Relaxed structures from a DFT study of N on Si's site at the 90° Shockley partial in Si (Fd-3m)

They can include metastable forms and reference structures, such as a clean host or a free molecule. Learned potentials proposed many of the starting structures, and made any amorphous part.

The defect in the dipole's cell (NSi575, net moment 1 μB), relaxed in r2SCAN:
576
Lattice="18.8602 -18.9094 0.0129 21.0645 18.9094 -0.0214 0 0 15.3992" pbc="T T T"
Si 19.637 -16.155 0.033
Si 21.825 -15.352 0.028
Si 15.037 -13.054 0.033
Si 21.735 -12.995 0.02
Si 17.265 -12.238 0.029
Si 23.92 -12.165 0.014
Si 10.551 -9.877 0.026
Si 17.248 -9.863 0.019
Si 23.896 -9.824 0.007
Si 12.784 -9.059 0.007
Si 19.476 -9.067 0.014
Si 19.514 -6.702 0.011
Si 8.259 -5.887 0.016
Si 15.07 -5.899 0.008
Si 21.743 -5.907 0.005
Si 28.334 -5.939 0.002
Si 28.352 -3.599 -0.003
Si 8.185 -3.513 0.004
Si 15.169 -3.531 0.005
Si 21.853 -3.545 0.004
Si 3.677 -2.76 0.026
Si 17.444 -2.755 0.003
Si 17.744 -0.405 0.011
Si 1.075 0.392 0.046
Si 7.34 2.79 0.006
Si 20.262 2.752 0.002
Si 13.746 2.897 0.016
Si 22.513 3.544 0.003
Si 36.165 3.469 0.035
Si 15.955 3.609 0.004
Si 29.368 5.811 0.029
Si 16.015 5.946 0.005
Si 22.618 5.902 0.002
Si 31.613 6.628 0.016
Si 18.223 6.723 -0.001
Si 24.863 6.675 0.007
Si 24.892 9.043 0.004
Si 18.241 9.072 0
Si 13.846 9.827 0.017
Si 27.129 9.823 0.019
Si 20.453 9.852 -0.004
Si 13.822 12.16 0.039
Si 20.417 12.207 -0.005
Si 27.103 12.2 0.006
Si 22.628 12.992 -0.003
Si 22.533 15.35 -0.002
Si 18.1 16.106 -0.002
Si 30.555 -2.882 0.096
Si 36.562 -0.474 0.083
Si 3.343 -0.402 0.09
Si 34.239 0.112 0.074
Si 7.63 0.426 0.077
Si 33.954 2.545 0.1
Si 29.347 3.409 0.057
Si 13.351 0.614 0.263
Si 31.362 -0.727 0.605
N 33.113 -0.933 1.026
Si 11.137 0.617 1.258
Si 33.595 -2.558 1.692
Si 11.72 -3.427 1.809
Si 10.58 2.869 1.761
Si 18.419 -12.995 1.948
Si 25.027 -12.955 1.924
Si 20.626 -12.201 1.941
Si 13.893 -9.869 1.939
Si 20.596 -9.844 1.935
Si 27.195 -9.808 1.902
Si 16.131 -9.067 1.945
Si 29.414 -9.072 1.917
Si 22.805 -9.042 1.933
Si 16.167 -6.689 1.943
Si 22.837 -6.691 1.928
Si 29.415 -6.745 1.917
Si 9.436 -6.642 1.936
Si 18.414 -5.909 1.937
Si 25.055 -5.908 1.917
Si 11.687 -5.827 1.874
Si 25.15 -3.554 1.917
Si 18.521 -3.544 1.938
Si 20.772 -2.75 1.925
Si 27.373 -2.79 1.942
Si 14.058 -2.701 1.909
Si 21.057 -0.399 1.908
Si 27.742 -0.448 1.85
Si 23.333 0.388 1.855
Si 37.702 0.395 1.935
Si 23.627 2.739 1.914
Si 4.076 2.761 1.942
Si 16.969 2.759 1.934
Si 25.921 3.485 1.912
Si 6.228 3.61 1.909
Si 19.194 3.553 1.929
Si 12.713 3.733 1.921
Si 32.724 5.794 1.944
Si 19.295 5.91 1.924
Si 25.991 5.863 1.92
Si 12.735 6.041 1.927
Si 14.95 6.746 1.93
Si 21.521 6.699 1.925
Si 8.346 6.776 1.861
Si 28.269 9.021 1.941
Si 14.952 9.075 1.937
Si 21.553 9.059 1.924
Si 23.78 9.844 1.926
Si 17.144 9.874 1.923
Si 17.1 12.224 1.916
Si 23.754 12.209 1.925
Si 19.304 12.99 1.922
Si 25.978 13.005 1.93
Si 19.208 15.337 1.926
Si 21.394 16.14 1.92
Si 21.075 18.497 1.936
Si 16.32 -16.158 1.959
Si 18.52 -15.351 1.957
Si 13.895 -12.263 1.954
Si 9.432 -9.048 1.95
Si 31.614 -5.968 1.996
Si 31.557 -3.63 2.05
Si 4.832 -3.537 1.954
Si 7.056 -2.708 1.961
Si 14.533 -0.372 2.01
Si 4.476 0.413 2.01
Si 16.751 0.403 1.958
Si 30.411 2.62 2.04
Si 32.732 3.38 1.974
Si 28.254 6.62 1.963
Si 6.791 -0.341 2.112
Si 30.001 0.276 2.288
Si 11.235 -0.342 3.467
Si 34.722 -3.389 3.719
Si 26.584 0.359 3.73
Si 9.47 3.688 3.696
Si 26.09 -9.068 3.834
Si 26.096 -6.741 3.841
Si 12.793 -6.635 3.83
Si 28.312 -6.039 3.843
Si 21.857 -3.545 3.845
Si 24.086 -2.756 3.836
Si 10.659 -2.65 3.757
Si 24.345 -0.405 3.797
Si 13.686 2.785 3.826
Si 20.275 2.752 3.849
Si 22.528 3.54 3.84
Si 22.63 5.904 3.843
Si 9.454 6.014 3.763
Si 18.205 6.701 3.846
Si 24.878 6.679 3.842
Si 11.646 6.787 3.846
Si 11.644 9.11 3.849
Si 18.23 9.055 3.839
Si 24.911 9.056 3.845
Si 20.443 9.841 3.848
Si 20.409 12.196 3.846
Si 22.618 12.985 3.847
Si 15.979 13.112 3.785
Si 22.517 15.342 3.845
Si 18.091 16.161 3.835
Si 19.645 -16.147 3.883
Si 21.831 -15.343 3.878
Si 15.071 -13.009 3.873
Si 21.733 -12.992 3.867
Si 17.293 -12.212 3.872
Si 23.926 -12.194 3.858
Si 10.547 -9.875 3.873
Si 23.891 -9.85 3.853
Si 17.265 -9.847 3.865
Si 19.49 -9.059 3.861
Si 12.776 -9.036 3.855
Si 19.525 -6.698 3.856
Si 15.055 -5.872 3.866
Si 21.75 -5.901 3.851
Si 8.322 -5.807 3.869
Si 28.333 -3.734 3.854
Si 15.129 -3.494 3.87
Si 8.31 -3.391 3.859
Si 3.653 -2.767 3.87
Si 17.424 -2.742 3.864
Si 3.332 -0.406 3.879
Si 17.73 -0.392 3.918
Si 36.678 -0.397 3.866
Si 1.098 0.403 3.861
Si 13.433 0.427 3.901
Si 20.003 0.399 3.865
Si 34.447 0.392 3.874
Si 26.999 2.692 3.87
Si 34.004 2.709 3.87
Si 7.297 2.895 3.86
Si 36.225 3.535 3.858
Si 15.903 3.558 3.854
Si 29.36 5.808 3.917
Si 15.992 5.911 3.853
Si 31.608 6.63 3.87
Si 13.861 9.846 3.863
Si 27.151 9.854 3.858
Si 13.849 12.177 3.886
Si 27.146 12.248 3.85
Si 30.465 -2.87 4.014
Si 29.332 3.405 3.977
Si 7.704 0.604 4.128
Si 29.948 -0.619 4.53
Si 9.907 0.608 5.129
Si 27.723 -0.608 5.51
Si 10.446 2.853 5.629
Si 11.71 -3.435 5.743
Si 33.708 -2.761 5.749
Si 23.334 0.4 5.748
Si 8.357 6.75 5.713
Si 17.127 9.874 5.741
Si 17.088 12.237 5.707
Si 16.311 -16.145 5.815
Si 18.517 -15.35 5.81
Si 18.419 -12.993 5.801
Si 25.023 -12.943 5.797
Si 13.943 -12.208 5.797
Si 20.626 -12.204 5.795
Si 13.916 -9.832 5.78
Si 20.591 -9.849 5.789
Si 27.196 -9.825 5.755
Si 9.429 -9.05 5.798
Si 22.798 -9.056 5.779
Si 29.402 -9.059 5.786
Si 16.152 -9.048 5.788
Si 16.183 -6.681 5.781
Si 22.821 -6.709 5.777
Si 29.402 -6.737 5.791
Si 9.433 -6.649 5.792
Si 31.606 -5.988 5.827
Si 18.428 -5.904 5.78
Si 25.032 -5.939 5.767
Si 11.681 -5.834 5.769
Si 4.818 -3.554 5.785
Si 25.096 -3.602 5.768
Si 18.537 -3.545 5.776
Si 27.306 -2.888 5.756
Si 7.027 -2.711 5.776
Si 14.019 -2.696 5.818
Si 20.788 -2.748 5.772
Si 21.086 -0.399 5.776
Si 33.437 -0.408 5.769
Si 4.318 0.407 5.832
Si 16.594 0.409 5.841
Si 37.762 0.417 5.782
Si 4.079 2.772 5.791
Si 16.957 2.752 5.779
Si 23.608 2.751 5.773
Si 19.191 3.545 5.77
Si 25.882 3.52 5.774
Si 32.861 3.51 5.816
Si 6.236 3.63 5.805
Si 12.659 3.59 5.752
Si 12.704 5.937 5.756
Si 19.294 5.905 5.768
Si 25.976 5.887 5.777
Si 32.785 5.882 5.793
Si 14.916 6.709 5.774
Si 21.524 6.689 5.769
Si 28.232 6.655 5.811
Si 21.554 9.049 5.769
Si 28.259 9.043 5.79
Si 14.936 9.052 5.782
Si 23.781 9.832 5.771
Si 23.749 12.197 5.768
Si 19.297 12.996 5.764
Si 25.971 12.99 5.773
Si 19.199 15.347 5.76
Si 21.394 16.147 5.768
Si 21.143 18.513 5.785
Si 31.59 -3.666 5.882
Si 6.527 -0.375 5.888
Si 14.27 -0.334 5.946
Si 30.636 2.682 5.897
Si 31.247 0.383 6.183
Si 9.809 -0.374 7.316
Si 26.788 0.331 7.526
Si 34.806 -3.624 7.647
Si 10.407 -2.683 7.601
Si 24.464 -0.41 7.63
Si 9.463 3.675 7.589
Si 9.441 5.998 7.64
Si 19.647 -16.147 7.736
Si 21.833 -15.346 7.73
Si 15.074 -12.993 7.73
Si 21.74 -12.989 7.72
Si 17.295 -12.201 7.727
Si 23.924 -12.16 7.714
Si 10.549 -9.866 7.727
Si 17.264 -9.836 7.719
Si 23.9 -9.819 7.707
Si 12.786 -9.055 7.707
Si 19.489 -9.051 7.714
Si 26.107 -9.037 7.681
Si 12.815 -6.669 7.68
Si 19.521 -6.69 7.711
Si 26.129 -6.698 7.692
Si 8.259 -5.888 7.718
Si 15.071 -5.896 7.708
Si 21.749 -5.899 7.704
Si 28.341 -5.93 7.71
Si 28.387 -3.585 7.717
Si 8.184 -3.513 7.705
Si 15.17 -3.529 7.704
Si 21.855 -3.54 7.702
Si 3.676 -2.76 7.724
Si 17.445 -2.754 7.701
Si 24.091 -2.751 7.691
Si 17.749 -0.404 7.706
Si 36.734 -0.409 7.7
Si 19.991 0.401 7.682
Si 34.529 0.38 7.659
Si 27.028 2.691 7.666
Si 34.021 2.709 7.744
Si 7.337 2.789 7.707
Si 20.263 2.753 7.699
Si 13.746 2.897 7.713
Si 22.514 3.543 7.699
Si 15.955 3.61 7.7
Si 36.229 3.553 7.728
Si 29.363 5.827 7.728
Si 16.015 5.947 7.698
Si 22.618 5.902 7.699
Si 31.609 6.643 7.715
Si 11.645 6.741 7.678
Si 18.22 6.732 7.685
Si 24.864 6.674 7.704
Si 24.892 9.042 7.703
Si 11.644 9.064 7.682
Si 18.235 9.086 7.673
Si 13.848 9.83 7.712
Si 27.129 9.822 7.718
Si 20.452 9.852 7.691
Si 13.827 12.162 7.739
Si 20.416 12.206 7.688
Si 27.102 12.2 7.705
Si 16.018 12.954 7.664
Si 22.627 12.993 7.693
Si 22.53 15.351 7.693
Si 18.104 16.136 7.691
Si 30.599 -2.85 7.841
Si 3.364 -0.399 7.8
Si 1.111 0.402 7.765
Si 7.622 0.426 7.782
Si 29.335 3.43 7.753
Si 13.352 0.614 7.961
Si 31.138 -0.609 8.361
Si 11.138 0.616 8.956
Si 33.331 -0.61 9.38
Si 11.721 -3.427 9.509
Si 10.579 2.867 9.46
Si 25.021 -12.962 9.626
Si 20.629 -12.199 9.643
Si 13.893 -9.866 9.64
Si 20.597 -9.843 9.636
Si 27.185 -9.822 9.602
Si 16.132 -9.064 9.646
Si 29.403 -9.098 9.617
Si 22.805 -9.043 9.633
Si 29.398 -6.779 9.619
Si 16.167 -6.687 9.644
Si 22.833 -6.692 9.628
Si 9.436 -6.644 9.639
Si 18.414 -5.907 9.637
Si 25.049 -5.91 9.617
Si 11.688 -5.828 9.575
Si 25.14 -3.558 9.618
Si 18.518 -3.542 9.637
Si 33.745 -2.899 9.594
Si 27.357 -2.787 9.644
Si 14.059 -2.701 9.609
Si 20.769 -2.749 9.623
Si 21.051 -0.397 9.606
Si 27.615 -0.43 9.574
Si 23.324 0.391 9.554
Si 37.72 0.403 9.649
Si 23.622 2.74 9.614
Si 4.072 2.758 9.647
Si 16.969 2.76 9.631
Si 25.916 3.488 9.613
Si 6.224 3.605 9.612
Si 19.194 3.558 9.624
Si 12.713 3.73 9.619
Si 32.72 5.798 9.637
Si 19.292 5.918 9.616
Si 25.989 5.865 9.621
Si 12.735 6.037 9.625
Si 14.95 6.739 9.625
Si 21.521 6.698 9.623
Si 8.34 6.765 9.561
Si 28.267 9.023 9.644
Si 14.954 9.066 9.631
Si 21.551 9.058 9.621
Si 23.778 9.844 9.625
Si 17.152 9.851 9.613
Si 17.117 12.191 9.601
Si 23.75 12.209 9.625
Si 19.309 12.987 9.617
Si 25.976 13.004 9.631
Si 19.211 15.336 9.613
Si 21.396 16.141 9.619
Si 21.086 18.499 9.645
Si 16.325 -16.147 9.664
Si 18.525 -15.347 9.661
Si 18.423 -12.99 9.65
Si 13.897 -12.258 9.654
Si 9.433 -9.051 9.656
Si 31.591 -6.016 9.702
Si 4.828 -3.538 9.655
Si 7.054 -2.709 9.663
Si 14.535 -0.371 9.707
Si 4.468 0.41 9.73
Si 16.756 0.404 9.655
Si 30.385 2.641 9.738
Si 32.732 3.386 9.654
Si 28.252 6.624 9.667
Si 31.574 -3.693 9.768
Si 6.785 -0.343 9.822
Si 29.81 0.333 10.022
Si 11.237 -0.342 11.165
Si 34.27 0.346 11.361
Si 9.469 3.681 11.396
Si 26.085 -9.075 11.534
Si 26.088 -6.748 11.541
Si 12.792 -6.638 11.532
Si 28.302 -6.048 11.539
Si 28.325 -3.742 11.547
Si 34.816 -3.626 11.533
Si 21.844 -3.55 11.544
Si 24.068 -2.76 11.534
Si 10.659 -2.65 11.457
Si 24.296 -0.406 11.515
Si 36.561 -0.425 11.505
Si 26.513 0.368 11.463
Si 13.687 2.784 11.526
Si 20.273 2.756 11.549
Si 22.527 3.54 11.542
Si 22.628 5.904 11.544
Si 9.449 6.005 11.462
Si 18.206 6.697 11.547
Si 24.877 6.679 11.544
Si 11.642 6.77 11.546
Si 18.232 9.049 11.542
Si 11.637 9.089 11.549
Si 24.909 9.056 11.546
Si 20.443 9.838 11.548
Si 20.409 12.194 11.546
Si 16.018 12.947 11.535
Si 22.616 12.985 11.549
Si 22.513 15.342 11.547
Si 18.103 16.138 11.534
Si 19.633 -16.155 11.591
Si 21.822 -15.35 11.583
Si 15.062 -13.02 11.575
Si 21.727 -12.999 11.57
Si 17.284 -12.22 11.573
Si 23.92 -12.2 11.56
Si 10.55 -9.888 11.579
Si 17.26 -9.854 11.566
Si 23.885 -9.856 11.555
Si 19.485 -9.064 11.561
Si 12.775 -9.041 11.558
Si 19.519 -6.703 11.556
Si 15.054 -5.873 11.568
Si 21.743 -5.906 11.551
Si 8.322 -5.808 11.57
Si 15.129 -3.494 11.571
Si 8.309 -3.392 11.559
Si 3.65 -2.769 11.573
Si 17.423 -2.742 11.565
Si 3.306 -0.41 11.599
Si 17.729 -0.391 11.619
Si 1.056 0.392 11.596
Si 13.435 0.426 11.6
Si 20.003 0.402 11.567
Si 26.985 2.694 11.574
Si 33.983 2.699 11.553
Si 7.296 2.89 11.562
Si 36.206 3.523 11.559
Si 15.904 3.557 11.553
Si 29.356 5.809 11.623
Si 15.993 5.909 11.552
Si 31.612 6.61 11.58
Si 13.856 9.809 11.563
Si 27.15 9.854 11.56
Si 13.842 12.128 11.586
Si 27.145 12.247 11.551
Si 30.462 -2.888 11.704
Si 29.323 3.409 11.686
Si 7.705 0.6 11.831
Si 29.905 -0.642 12.222
Si 9.91 0.606 12.828
Si 27.693 -0.621 13.206
Si 10.447 2.851 13.33
Si 11.71 -3.436 13.442
Si 27.278 -2.9 13.44
Si 33.703 -2.809 13.421
Si 33.432 -0.45 13.356
Si 8.354 6.744 13.412
Si 16.27 -16.18 13.52
Si 18.484 -15.376 13.513
Si 18.399 -13.015 13.503
Si 25.021 -12.948 13.498
Si 13.933 -12.228 13.501
Si 20.61 -12.219 13.497
Si 20.58 -9.862 13.489
Si 13.911 -9.847 13.482
Si 27.191 -9.833 13.454
Si 9.43 -9.055 13.499
Si 16.145 -9.058 13.489
Si 22.788 -9.067 13.479
Si 29.397 -9.072 13.484
Si 29.393 -6.752 13.484
Si 9.434 -6.652 13.492
Si 16.179 -6.688 13.482
Si 22.811 -6.72 13.477
Si 31.6 -6.021 13.516
Si 18.423 -5.909 13.481
Si 25.021 -5.95 13.466
Si 11.681 -5.835 13.469
Si 4.816 -3.555 13.486
Si 25.075 -3.614 13.462
Si 18.533 -3.548 13.478
Si 7.026 -2.712 13.476
Si 14.019 -2.695 13.519
Si 20.783 -2.75 13.474
Si 21.074 -0.399 13.487
Si 4.316 0.404 13.534
Si 16.594 0.409 13.543
Si 23.318 0.401 13.47
Si 37.574 0.361 13.501
Si 4.077 2.769 13.492
Si 16.956 2.753 13.481
Si 23.605 2.752 13.478
Si 32.86 3.444 13.542
Si 19.19 3.546 13.473
Si 25.881 3.52 13.483
Si 6.234 3.627 13.505
Si 12.66 3.586 13.453
Si 32.787 5.835 13.504
Si 12.703 5.931 13.459
Si 19.293 5.906 13.472
Si 25.975 5.887 13.481
Si 14.915 6.699 13.479
Si 21.523 6.689 13.471
Si 28.232 6.654 13.518
Si 14.935 9.039 13.49
Si 21.553 9.05 13.471
Si 28.259 9.041 13.493
Si 17.138 9.832 13.47
Si 23.779 9.832 13.472
Si 17.109 12.177 13.464
Si 23.748 12.197 13.469
Si 19.299 12.987 13.468
Si 25.97 12.989 13.474
Si 19.21 15.341 13.464
Si 21.394 16.145 13.476
Si 21.027 18.499 13.498
Si 31.583 -3.706 13.566
Si 6.526 -0.377 13.589
Si 14.27 -0.333 13.646
Si 30.631 2.646 13.592
Si 31.253 0.335 13.842
Si 9.815 -0.374 15.014
Si 26.811 0.317 15.238
Si 10.408 -2.683 15.3
Si 24.475 -0.415 15.337
Si 9.464 3.676 15.289
Si 9.441 5.999 15.34
Si 26.103 -9.043 15.38
Si 12.814 -6.672 15.38
Si 26.123 -6.705 15.389
Si 34.784 -3.6 15.352
Si 24.09 -2.755 15.392
Si 19.984 0.401 15.391
Si 27.036 2.681 15.368
Si 11.645 6.742 15.379
Si 11.641 9.065 15.383
Si 16.001 12.968 15.38
